Relaxed structures: Pm-3m TbMg(100) on Fm-3m Li2O(111)

3 cells of TbMg(100) on 5 of Li2O(111), with [011] along [1-21]; the film is strained by +4.3% and +0.4% in the plane and −2.5% along its normal. The learned potential PET-MAD placed the film on the substrate, for up to three pairs of terminations. DFT then relaxed up to 6 Å on each side of the interface, with the rest of the substrate held and the rest of the film rigid, and the same atoms of each slab alone.

The interface (70 Li, 12 Mg, 35 O and 12 Tb atoms), relaxed in r2SCAN+rVV10:
129
Lattice="0 5.5906 0 -8.0693 -2.7953 0 0 0 46.08" pbc="T T F"
Li -8.067 -0.934 6.855
Li -4.84 -0.934 6.855
Li -6.454 1.861 6.855
Li -3.226 1.861 6.855
Li -1.612 4.657 6.855
O -6.453 -0.001 7.482
O -3.225 -0.001 7.482
O -8.067 2.794 7.482
O -4.839 2.794 7.482
O -1.611 2.794 7.482
Li -6.451 -1.863 8.141
Li -8.065 0.932 8.141
Li -4.837 0.932 8.141
Li -1.61 0.932 8.141
Li -3.223 3.727 8.141
Li -6.455 -0.002 9.452
Li -3.227 -0.002 9.452
Li -4.841 2.793 9.452
Li -1.614 2.793 9.452
Li 0 5.588 9.452
O -6.451 -1.864 10.11
O -8.065 0.931 10.11
O -4.837 0.931 10.11
O -1.609 0.931 10.11
O -3.223 3.727 10.11
Li -8.068 -0.934 10.756
Li -4.841 -0.934 10.756
Li -6.454 1.862 10.756
Li -3.227 1.862 10.756
Li -1.613 4.657 10.756
Li -6.455 -1.863 12.062
Li -4.842 0.932 12.062
Li -1.614 0.932 12.062
Li -3.228 3.727 12.062
Li 0 3.727 12.062
O -4.842 -0.932 12.72
O -6.455 1.863 12.72
O -3.228 1.864 12.72
O 0 1.864 12.72
O -1.614 4.659 12.72
Li -6.455 0 13.379
Li -3.228 0 13.379
Li 0 0 13.379
Li -4.842 2.795 13.379
Li -1.614 2.795 13.379
Li -4.842 -0.932 14.697
Li -6.455 1.863 14.697
Li -3.228 1.864 14.697
Li 0 1.864 14.697
Li -1.614 4.659 14.697
O -6.455 0 15.356
O -3.228 0 15.356
O 0 0 15.356
O -4.842 2.795 15.356
O -1.614 2.795 15.356
Li -6.455 -1.863 16.015
Li -4.842 0.932 16.015
Li -1.614 0.932 16.015
Li -3.228 3.727 16.015
Li 0 3.727 16.015
Li -6.455 0 17.332
Li -3.228 0 17.332
Li 0 0 17.332
Li -4.842 2.795 17.332
Li -1.614 2.795 17.332
O -6.455 -1.863 17.991
O -4.842 0.932 17.991
O -1.614 0.932 17.991
O -3.228 3.727 17.991
O 0 3.727 17.991
Li -4.842 -0.932 18.65
Li -6.455 1.863 18.65
Li -3.228 1.864 18.65
Li 0 1.864 18.65
Li -1.614 4.659 18.65
Li -4.861 0.933 19.945
Li -3.207 3.729 19.945
Li -6.463 -1.849 19.965
Li -1.606 0.946 19.965
Li 0.001 3.688 19.999
O -4.801 -0.95 20.646
O -3.268 1.845 20.646
O -6.403 1.872 20.637
O 0.001 1.865 20.571
O -1.665 4.668 20.637
Li -3.269 0.026 21.184
Li -8.068 2.766 21.226
Li -4.8 2.821 21.182
Li -6.346 -0.022 21.34
Li -1.721 2.772 21.339
Li -8.067 -0.917 22.45
Li -6.406 1.906 22.653
Li -1.66 4.702 22.65
O -8.068 -2.781 23.058
Li -4.737 -1.011 23.158
O -6.491 -0.012 23.225
Li -3.331 1.788 23.157
O -1.576 2.783 23.223
Li 0.001 3.809 23.734
Li -6.793 -1.8 24.019
O -3.089 -0.018 23.972
Li -1.277 0.995 24.013
O -4.976 2.773 23.974
Li -5.348 0.765 24.461
Li -2.712 3.566 24.462
Tb -2.817 0.233 26.257
Tb -5.242 3.024 26.256
Tb -8.063 0.198 26.602
Mg -8.063 -2.578 28.128
Mg -5.364 0.25 28.131
Mg -2.692 3.055 28.131
Tb -8.063 0.234 30.008
Tb -2.68 0.253 29.968
Tb -5.376 3.046 29.967
Mg -8.062 -2.549 31.856
Mg -5.373 0.247 31.856
Mg -2.683 3.042 31.856
Tb -8.062 0.246 33.702
Tb -2.683 0.247 33.702
Tb -5.373 3.042 33.702
Mg -8.061 -2.548 35.528
Mg -5.371 0.247 35.528
Mg -2.682 3.043 35.528
Tb -8.062 0.245 37.398
Tb -2.683 0.245 37.398
Tb -5.372 3.04 37.398
Mg -8.06 -2.552 39.283
Mg -5.37 0.244 39.283
Mg -2.68 3.039 39.283

The strained slab of Pm-3m TbMg(100) alone (12 Mg and 12 Tb atoms), relaxed in r2SCAN+rVV10:
24
Lattice="0 5.5906 0 -8.0693 -2.7953 0 0 0 25.92" pbc="T T F"
Tb -8.057 0.218 6.557
Tb -2.677 0.218 6.557
Tb -5.367 3.013 6.557
Mg -8.057 -2.578 8.306
Mg -5.367 0.217 8.306
Mg -2.677 3.013 8.306
Tb -8.057 0.217 10.121
Tb -2.677 0.217 10.121
Tb -5.367 3.013 10.121
Mg -8.057 -2.578 11.987
Mg -5.367 0.217 11.987
Mg -2.677 3.012 11.987
Tb -8.057 0.217 13.834
Tb -2.677 0.217 13.834
Tb -5.367 3.012 13.834
Mg -8.056 -2.577 15.659
Mg -5.366 0.218 15.659
Mg -2.676 3.013 15.659
Tb -8.057 0.215 17.529
Tb -2.677 0.215 17.529
Tb -5.367 3.011 17.529
Mg -8.054 -2.581 19.415
Mg -5.365 0.214 19.415
Mg -2.675 3.009 19.415

The interface (70 Li, 12 Mg, 35 O and 12 Tb atoms), relaxed in r2SCAN+rVV10:
129
Lattice="0 5.5906 0 -8.0693 -2.7953 0 0 0 44.8" pbc="T T F"
Li -8.067 -0.934 6.504
Li -4.84 -0.934 6.504
Li -6.454 1.861 6.504
Li -3.226 1.861 6.504
Li -1.612 4.657 6.504
O -6.453 -0.001 7.131
O -3.225 -0.001 7.131
O -8.067 2.794 7.131
O -4.839 2.794 7.131
O -1.611 2.794 7.131
Li -6.451 -1.863 7.79
Li -8.065 0.932 7.79
Li -4.837 0.932 7.79
Li -1.61 0.932 7.79
Li -3.223 3.727 7.79
Li -6.455 -0.002 9.101
Li -3.227 -0.002 9.101
Li -4.841 2.793 9.101
Li -1.614 2.793 9.101
Li 0 5.588 9.101
O -6.451 -1.864 9.759
O -8.065 0.931 9.759
O -4.837 0.931 9.759
O -1.609 0.931 9.759
O -3.223 3.727 9.759
Li -8.068 -0.934 10.405
Li -4.841 -0.934 10.405
Li -6.454 1.862 10.405
Li -3.227 1.862 10.405
Li -1.613 4.657 10.405
Li -6.455 -1.863 11.711
Li -4.842 0.932 11.711
Li -1.614 0.932 11.711
Li -3.228 3.727 11.711
Li 0 3.727 11.711
O -4.842 -0.932 12.37
O -6.455 1.863 12.37
O -3.228 1.864 12.37
O 0 1.864 12.37
O -1.614 4.659 12.37
Li -6.455 0 13.028
Li -3.228 0 13.028
Li 0 0 13.028
Li -4.842 2.795 13.028
Li -1.614 2.795 13.028
Li -4.842 -0.932 14.346
Li -6.455 1.863 14.346
Li -3.228 1.864 14.346
Li 0 1.864 14.346
Li -1.614 4.659 14.346
O -6.455 0 15.005
O -3.228 0 15.005
O 0 0 15.005
O -4.842 2.795 15.005
O -1.614 2.795 15.005
Li -6.455 -1.863 15.664
Li -4.842 0.932 15.664
Li -1.614 0.932 15.664
Li -3.228 3.727 15.664
Li 0 3.727 15.664
Li -6.455 0 16.982
Li -3.228 0 16.982
Li 0 0 16.982
Li -4.842 2.795 16.982
Li -1.614 2.795 16.982
O -6.455 -1.863 17.64
O -4.842 0.932 17.64
O -1.614 0.932 17.64
O -3.228 3.727 17.64
O 0 3.727 17.64
Li -4.842 -0.932 18.299
Li -6.455 1.863 18.299
Li -3.228 1.864 18.299
Li 0 1.864 18.299
Li -1.614 4.659 18.299
Li -6.468 -1.874 19.617
Li -4.848 0.937 19.609
Li -1.601 0.921 19.616
Li -3.222 3.731 19.608
Li 0 3.742 19.608
O -4.871 -0.91 20.246
O -3.199 1.885 20.245
O -6.461 1.843 20.277
O 0 1.863 20.322
O -1.608 4.637 20.276
Li -6.49 -0.016 20.904
Li -3.234 0.025 20.895
Li -4.837 2.822 20.897
Li -1.579 2.777 20.902
Li -8.068 2.788 20.977
Li -4.875 -0.855 22.21
Li -3.194 1.938 22.206
Li -1.689 4.605 22.247
Li -6.379 1.811 22.254
Li 0.001 1.818 22.441
O -3.248 0.038 22.774
O -4.819 2.835 22.777
O -0.001 5.547 22.91
O -6.409 -0.006 23.126
O -1.663 2.788 23.124
Li -6.362 -2.073 23.605
Li -1.706 0.718 23.597
Li -0.004 3.804 23.589
Li -3.514 3.941 23.642
Li -4.541 1.15 23.651
Mg -6.226 -0.007 25.218
Mg -1.849 2.753 25.218
Mg -0.005 0.018 25.78
Tb -2.781 0.034 27.334
Tb -5.298 2.788 27.334
Tb -0.004 2.801 27.629
Mg -0.005 0.008 29.249
Mg -5.354 0.002 29.314
Mg -2.725 2.814 29.314
Tb -2.694 0.011 31.1
Tb -5.384 2.806 31.1
Tb -0.005 2.806 31.1
Mg -5.384 0.011 32.947
Mg -0.005 0.011 32.947
Mg -2.694 2.806 32.947
Tb -2.696 0.012 34.802
Tb -5.386 2.807 34.802
Tb -0.006 2.807 34.802
Mg -5.383 0.013 36.653
Mg -0.003 0.013 36.653
Mg -2.693 2.809 36.653
Tb -2.694 0.01 38.428
Tb -5.383 2.805 38.428
Tb -0.004 2.805 38.428

The strained slab of Pm-3m TbMg(100) alone (12 Mg and 12 Tb atoms), relaxed in r2SCAN+rVV10:
24
Lattice="0 5.5906 0 -8.0693 -2.7953 0 0 0 25.92" pbc="T T F"
Mg -5.381 0.011 6.484
Mg -0.002 0.011 6.484
Mg -2.692 2.806 6.484
Tb -2.692 0.011 8.42
Tb -5.382 2.806 8.42
Tb -0.002 2.806 8.42
Mg -5.382 0.011 10.271
Mg -0.003 0.011 10.271
Mg -2.692 2.806 10.271
Tb -2.693 0.011 12.086
Tb -5.382 2.806 12.086
Tb -0.003 2.806 12.086
Mg -5.382 0.011 13.933
Mg -0.003 0.011 13.933
Mg -2.693 2.806 13.933
Tb -2.694 0.012 15.789
Tb -5.384 2.808 15.789
Tb -0.004 2.808 15.789
Mg -5.381 0.014 17.639
Mg -0.001 0.013 17.639
Mg -2.691 2.809 17.639
Tb -2.692 0.01 19.415
Tb -5.382 2.805 19.415
Tb -0.002 2.805 19.415
